Relaxed structures: Pm-3m Fe4N(100) on Fm-3m HoS(100)

1 cell of Fe4N(100) on 1 of HoS(100), with [001] along [011]; the film is strained by +1.8% and +1.8% in the plane and −2.0% along its normal. The learned potential PET-MAD placed the film on the substrate, for up to three pairs of terminations. DFT then relaxed up to 6 Å on each side of the interface, with the rest of the substrate held and the rest of the film rigid, and the same atoms of each slab alone.

The interface (16 Fe, 5 Ho, 4 N and 5 S atoms), relaxed in r2SCAN+rVV10:
30
Lattice="3.8588 0 0 0 3.8588 0 0 0 40.32" pbc="T T F"
S 1.929 1.932 6.976
Ho 0 0.002 7.29
S 3.858 0.001 9.925
Ho 1.929 1.929 9.853
Ho 0 0 12.642
S 1.929 1.929 12.642
S 3.856 3.853 15.306
Ho 1.926 1.924 15.432
Ho 0 3.85 17.95
S 1.926 1.921 18.282
Fe 0.048 1.92 20.099
Fe 1.941 0.011 20.336
Fe 0.017 0.007 21.953
N 0.016 1.937 21.972
Fe 1.948 1.936 22.106
Fe 0.015 1.936 23.828
Fe 1.944 0.007 23.855
Fe 0.016 0.005 25.67
N 0.016 1.934 25.67
Fe 1.945 1.934 25.67
Fe 1.945 0.005 27.527
Fe 0.016 1.934 27.527
Fe 0.016 0.005 29.383
N 0.016 1.934 29.383
Fe 1.945 1.934 29.383
Fe 1.945 0.005 31.24
Fe 0.016 1.934 31.24
Fe 0.016 0.005 33.096
N 0.016 1.934 33.096
Fe 1.945 1.934 33.096

The strained slab of Pm-3m Fe4N(100) alone (16 Fe and 4 N atoms), relaxed in r2SCAN+rVV10:
20
Lattice="3.8588 0 0 0 3.8588 0 0 0 26.88" pbc="T T F"
Fe 0.067 1.987 6.88
Fe 1.947 0.004 7.289
N 0.014 1.93 8.807
Fe 0.019 0.004 8.888
Fe 1.947 1.934 8.888
Fe 0.012 1.927 10.67
Fe 1.939 3.853 10.705
N 0.007 1.921 12.512
Fe 1.937 1.921 12.512
Fe 0.007 3.851 12.512
Fe 0.007 1.921 14.368
Fe 1.937 3.851 14.368
N 0.007 1.921 16.225
Fe 1.937 1.921 16.225
Fe 0.007 3.851 16.225
Fe 0.007 1.921 18.081
Fe 1.937 3.851 18.081
N 0.007 1.921 19.938
Fe 1.937 1.921 19.938
Fe 0.007 3.851 19.938

The interface (16 Fe, 5 Ho, 4 N and 5 S atoms), relaxed in r2SCAN+rVV10:
30
Lattice="3.8588 0 0 0 3.8588 0 0 0 40.32" pbc="T T F"
S 1.929 1.932 6.961
Ho 0 0.002 7.275
Ho 1.929 1.929 9.838
S 3.858 0.001 9.91
Ho 0 0 12.627
S 1.929 1.929 12.627
Ho 1.929 1.932 15.291
S 0 0.003 15.351
S 1.928 1.935 17.979
Ho 3.857 0.006 18.147
N 3.853 0.01 20.384
Fe 3.852 1.939 20.809
Fe 1.923 0.01 20.907
Fe 3.856 0.015 22.361
Fe 1.927 1.944 22.492
Fe 1.929 0.017 24.196
N 3.858 0.017 24.2
Fe 3.858 1.947 24.21
Fe 0.001 0.019 26.033
Fe 1.931 1.949 26.033
N 0.001 0.019 27.889
Fe 1.931 0.019 27.889
Fe 0.001 1.949 27.889
Fe 0.001 0.019 29.746
Fe 1.931 1.949 29.746
N 0.001 0.019 31.602
Fe 1.931 0.019 31.602
Fe 0.001 1.949 31.602
Fe 0.001 0.019 33.459
Fe 1.931 1.949 33.459

The strained slab of Pm-3m Fe4N(100) alone (16 Fe and 4 N atoms), relaxed in r2SCAN+rVV10:
20
Lattice="3.8588 0 0 0 3.8588 0 0 0 26.88" pbc="T T F"
N 3.857 0.028 6.864
Fe 1.927 0.03 7.244
Fe 3.858 1.958 7.169
Fe 3.857 0.019 8.818
Fe 1.927 1.949 8.931
Fe 1.927 0.016 10.662
N 3.857 0.016 10.673
Fe 3.857 1.945 10.668
Fe 3.857 0.015 12.512
Fe 1.927 1.945 12.512
Fe 1.927 0.015 14.368
N 3.857 0.015 14.368
Fe 3.857 1.945 14.368
Fe 3.857 0.015 16.225
Fe 1.927 1.945 16.225
Fe 1.927 0.015 18.081
N 3.857 0.015 18.081
Fe 3.857 1.945 18.081
Fe 3.857 0.015 19.938
Fe 1.927 1.945 19.938
